Relaxed structures: Pmn21 Cu2ZnSiS4(110) on Fm-3m PbSe(100)

2 cells of Cu2ZnSiS4(110) on 6 of PbSe(100), with [001] along [001]; the film is strained by +0.8% and −4.8% in the plane and +2.2% along its normal. The learned potential PET-MAD placed the film on the substrate, for up to three pairs of terminations. DFT then relaxed up to 6 Å on each side of the interface, with the rest of the substrate held and the rest of the film rigid, and the same atoms of each slab alone.

The interface (32 Cu, 48 Pb, 64 S, 48 Se, 16 Si and 16 Zn atoms), relaxed in r2SCAN+rVV10:
224
Lattice="4.3452 4.3452 0 -13.0356 13.0356 0 0 0 56" pbc="T T F"
Pb 2.167 2.171 6.676
Se -0.003 4.338 6.656
Pb -2.178 6.516 6.676
Pb 2.168 6.516 6.676
Se -4.348 8.683 6.656
Se -0.002 8.683 6.656
Pb -6.523 10.861 6.676
Pb -2.178 10.861 6.676
Se -8.693 13.028 6.656
Se -4.348 13.028 6.656
Pb -6.523 15.206 6.676
Se -8.693 17.373 6.656
Se 2.168 2.169 9.561
Pb -0.003 4.345 9.554
Pb 4.342 4.345 9.554
Se -2.177 6.514 9.561
Se 2.168 6.514 9.561
Pb -4.349 8.69 9.554
Pb -0.003 8.69 9.554
Se -6.522 10.859 9.561
Se -2.177 10.859 9.561
Pb -8.694 13.035 9.554
Pb -4.349 13.035 9.554
Se -6.522 15.204 9.561
Se 0 0 12.763
Pb -2.173 2.173 12.763
Pb 2.173 2.173 12.763
Se -4.345 4.345 12.763
Se 0 4.345 12.763
Pb -6.518 6.518 12.763
Pb -2.173 6.518 12.763
Se -8.69 8.69 12.763
Se -4.345 8.69 12.763
Pb -10.863 10.863 12.763
Pb -6.518 10.863 12.763
Se -8.69 13.036 12.763
Pb 0 0 15.835
Se -2.173 2.173 15.835
Se 2.173 2.173 15.835
Pb -4.345 4.345 15.835
Pb 0 4.345 15.835
Se -6.518 6.518 15.835
Se -2.173 6.518 15.835
Pb -8.69 8.69 15.835
Pb -4.345 8.69 15.835
Se -10.863 10.863 15.835
Se -6.518 10.863 15.835
Pb -8.69 13.036 15.835
Se 0 0 18.908
Pb -2.173 2.173 18.908
Pb 2.173 2.173 18.908
Se -4.345 4.345 18.908
Se 0 4.345 18.908
Pb -6.518 6.518 18.908
Pb -2.173 6.518 18.908
Se -8.69 8.69 18.908
Se -4.345 8.69 18.908
Pb -10.863 10.863 18.908
Pb -6.518 10.863 18.908
Se -8.69 13.036 18.908
Pb 0 0 21.98
Se -2.173 2.173 21.98
Se 2.173 2.173 21.98
Pb -4.345 4.345 21.98
Pb 0 4.345 21.98
Se -6.518 6.518 21.98
Se -2.173 6.518 21.98
Pb -8.69 8.69 21.98
Pb -4.345 8.69 21.98
Se -10.863 10.863 21.98
Se -6.518 10.863 21.98
Pb -8.69 13.036 21.98
Se -0.052 8.688 24.879
Se -8.659 13.132 24.938
Pb -2.287 6.361 24.994
Pb -10.786 10.949 24.979
Se 0.066 0.088 25.078
Pb 2.216 2.301 25.11
Se -4.429 8.585 25.136
Pb -2.336 10.828 25.138
Pb 2.167 6.519 25.156
Pb -6.554 10.817 25.176
Se -4.426 13.047 25.244
Se -0.026 4.351 25.286
Pb -0.366 8.213 27.733
Pb -8.348 13.2 27.911
Pb 0.151 0.284 28.058
Se 2.026 6.592 28.082
Pb -4.592 8.426 28.091
Se -2.418 10.763 28.062
Se -6.594 10.867 28.079
Se -10.567 11.412 28.093
Se -2.894 5.943 28.296
Pb -4.413 12.809 28.284
Se 2.535 2.561 28.375
Pb 0.302 4.402 28.549
Zn -3.845 5.473 30.529
Zn -10.697 11.605 30.548
S -1.017 7.944 30.642
S -7.845 14.158 30.657
Cu -9.921 15.051 30.862
S -11.683 13.663 31.006
S -4.976 7.399 31.098
Cu -3.055 8.453 31.334
S 1.125 5.391 31.598
S -5.502 11.85 31.601
S -8.929 11.25 32.007
S -2.235 4.914 32.055
Si -0.647 6.394 32.088
Si -7.344 12.721 32.122
Cu -1.913 2.729 32.154
Cu -8.517 9.102 32.287
S -9.563 16.253 32.836
S -2.949 9.935 32.989
Si -12.425 13.445 32.981
Si -5.768 7.085 33.054
S -0.15 2.359 33.441
Cu 1.415 3.993 33.396
Cu -5.09 10.596 33.444
S -6.66 8.96 33.491
Cu -3.386 4.561 34.006
Cu -10.033 10.953 33.998
S -0.585 7.257 34.065
S -7.255 13.666 34.066
S -4.318 6.596 34.528
Zn -2.654 8.232 34.528
S -10.95 13.012 34.466
Zn -9.307 14.688 34.524
Zn -1.109 2.218 35.543
S 1.648 4.879 35.499
S -4.888 11.429 35.547
Zn -7.64 8.752 35.574
Cu -0.394 5.813 35.829
S -2.057 4.3 35.908
S -8.634 10.81 35.889
Cu -6.958 12.3 35.856
Cu -5.347 6.395 36.565
Cu -11.865 12.913 36.565
S -2.583 9.132 36.681
S -9.1 15.65 36.681
S 0.517 1.977 37.136
Si 2.03 3.483 37.063
S -6.001 8.495 37.136
Si -4.488 10.001 37.063
S -0.126 6.963 37.779
S -6.643 13.481 37.779
Si -2.96 4.125 37.852
Si -9.477 10.643 37.852
S -3.825 6.03 38.234
S -10.343 12.548 38.234
Cu -2.227 7.615 38.356
Cu -8.745 14.133 38.356
S 2.175 4.397 38.998
S -4.343 10.915 38.998
Cu -0.657 1.718 39.07
Cu -7.175 8.236 39.07
S -1.563 3.758 39.416
Zn 0.107 5.386 39.443
S -8.081 10.276 39.416
Zn -6.411 11.903 39.443
Zn -4.75 5.895 40.377
S -2.031 8.575 40.414
Zn -11.268 12.413 40.377
S -8.548 15.093 40.414
S 0.786 1.436 40.825
Cu 2.439 2.957 40.75
S -5.732 7.953 40.825
Cu -4.078 9.475 40.75
Cu -2.515 3.563 41.473
Cu -9.033 10.081 41.473
S 0.249 6.301 41.589
S -6.269 12.818 41.589
S -3.169 5.663 42.044
Si -1.656 7.169 41.971
S -9.687 12.181 42.044
Si -8.173 13.687 41.971
S 2.706 4.131 42.687
S -3.812 10.649 42.687
Si -0.128 1.293 42.76
Si -6.646 7.811 42.76
S -0.994 3.199 43.142
S -7.511 9.716 43.142
Cu 0.605 4.783 43.264
Cu -5.913 11.301 43.264
S -1.511 8.083 43.906
S -8.029 14.601 43.906
Cu -4.343 5.404 43.978
Cu -10.861 11.922 43.978
S -5.226 7.444 44.295
Zn -3.569 9.046 44.278
S -11.744 13.962 44.295
Zn -10.087 15.563 44.278
Zn -1.959 3.115 45.279
S 0.726 5.808 45.301
Zn -8.477 9.632 45.279
S -5.791 12.326 45.301
S -2.961 5.15 45.806
Cu -1.313 6.715 45.849
S -9.479 11.668 45.806
Cu -7.831 13.232 45.849
S 3.121 3.547 46.339
S -3.396 10.065 46.339
Cu 0.494 0.707 46.396
Cu -6.024 7.224 46.396
S -0.278 2.816 46.84
Si 1.213 4.352 46.79
S -6.796 9.334 46.84
Si -5.304 10.87 46.79
Cu -3.272 8.215 47.532
Cu -9.79 14.733 47.532
Si -3.88 5.071 47.786
S -1.087 7.902 47.815
Si -10.398 11.589 47.786
S -7.605 14.419 47.815
S -4.818 6.87 48.262
S -11.336 13.388 48.262
Cu -1.87 2.698 48.385
Cu -8.388 9.216 48.385
Zn -0.734 5.86 48.701
Zn -7.251 12.378 48.701
S 1.41 5.142 48.761
S -5.107 11.66 48.761
S -2.489 4.608 49.352
S -9.007 11.126 49.352

The strained slab of Pmn21 Cu2ZnSiS4(110) alone (32 Cu, 64 S, 16 Si and 16 Zn atoms), relaxed in r2SCAN+rVV10:
128
Lattice="4.3452 4.3452 0 -13.0356 13.0356 0 0 0 32" pbc="T T F"
S -1.211 7.666 6.55
S -7.73 14.183 6.55
S -5.042 7.224 7.139
S -11.56 13.741 7.139
Zn -4.321 5.085 7.204
Zn -10.839 11.602 7.204
Cu -3.137 8.295 7.481
Cu -9.655 14.812 7.481
S 1.051 5.33 7.678
S -5.466 11.848 7.678
S -2.277 4.731 8.08
Si -0.749 6.278 8.123
S -8.795 11.249 8.079
Si -7.267 12.796 8.123
Cu -1.963 2.563 8.382
Cu -8.481 9.081 8.382
Si -5.824 7.02 9.115
S -3.003 9.856 9.059
Si -12.342 13.538 9.116
S -9.521 16.373 9.059
Cu 1.403 4.077 9.528
Cu -5.115 10.595 9.528
S -0.122 2.401 9.582
S -6.64 8.919 9.582
Cu -3.465 4.483 10.042
Cu -9.982 11.001 10.041
S -0.683 7.197 10.098
S -7.201 13.714 10.098
S -4.367 6.526 10.598
Zn -2.722 8.186 10.635
S -10.884 13.044 10.598
Zn -9.24 14.704 10.635
S 1.623 4.905 11.631
S -4.895 11.423 11.631
Zn -1.126 2.226 11.658
Zn -7.644 8.743 11.658
Cu -0.442 5.814 11.909
Cu -6.96 12.331 11.909
S -2.104 4.296 11.98
S -8.622 10.814 11.98
Cu -5.354 6.391 12.657
Cu -11.872 12.909 12.657
S -2.59 9.128 12.773
S -9.108 15.646 12.773
S 0.509 1.973 13.228
Si 2.023 3.478 13.154
S -6.009 8.491 13.228
Si -4.495 9.996 13.154
Si -2.967 4.12 13.944
S -0.133 6.959 13.87
Si -9.485 10.638 13.944
S -6.651 13.477 13.87
S -3.833 6.026 14.326
S -10.351 12.544 14.326
Cu -2.235 7.611 14.447
Cu -8.753 14.128 14.447
S 2.167 4.393 15.089
S -4.35 10.91 15.089
Cu -0.665 1.714 15.162
Cu -7.183 8.232 15.162
S -1.571 3.754 15.507
Zn 0.099 5.381 15.535
S -8.088 10.271 15.507
Zn -6.419 11.899 15.535
Zn -4.758 5.891 16.469
S -2.038 8.571 16.506
Zn -11.275 12.408 16.469
S -8.556 15.089 16.506
Cu 2.432 2.953 16.842
Cu -4.086 9.47 16.842
S 0.778 1.431 16.917
S -5.74 7.949 16.917
Cu -2.523 3.559 17.565
Cu -9.04 10.077 17.565
S 0.242 6.296 17.681
S -6.276 12.814 17.681
S -3.177 5.659 18.136
Si -1.663 7.165 18.062
S -9.695 12.177 18.136
Si -8.181 13.682 18.062
S 2.699 4.127 18.778
S -3.819 10.645 18.778
Si -0.135 1.289 18.852
Si -6.653 7.807 18.852
S -1.001 3.194 19.234
S -7.519 9.712 19.234
Cu 0.597 4.779 19.355
Cu -5.921 11.296 19.355
S -1.519 8.079 19.997
S -8.036 14.596 19.997
Cu -4.351 5.4 20.07
Cu -10.869 11.917 20.07
S -5.234 7.44 20.387
Zn -3.577 9.041 20.37
S -11.752 13.958 20.387
Zn -10.094 15.559 20.37
Zn -1.967 3.11 21.371
S 0.719 5.804 21.392
Zn -8.485 9.628 21.371
S -5.799 12.322 21.392
S -2.969 5.146 21.898
Cu -1.321 6.71 21.94
S -9.487 11.663 21.898
Cu -7.839 13.228 21.94
S 3.114 3.543 22.431
S -3.404 10.061 22.431
Cu 0.486 0.702 22.488
Cu -6.032 7.22 22.488
S -0.286 2.812 22.932
Si 1.206 4.348 22.882
S -6.803 9.33 22.932
Si -5.312 10.866 22.882
Cu -3.279 8.211 23.624
Cu -9.797 14.729 23.624
Si -3.888 5.067 23.877
S -1.095 7.897 23.907
Si -10.406 11.585 23.877
S -7.613 14.415 23.907
S -4.826 6.866 24.354
S -11.344 13.384 24.354
Cu -1.877 2.694 24.477
Cu -8.395 9.212 24.477
Zn -0.741 5.856 24.793
Zn -7.259 12.374 24.793
S 1.403 5.138 24.853
S -5.115 11.656 24.853
S -2.497 4.604 25.443
S -9.014 11.122 25.443
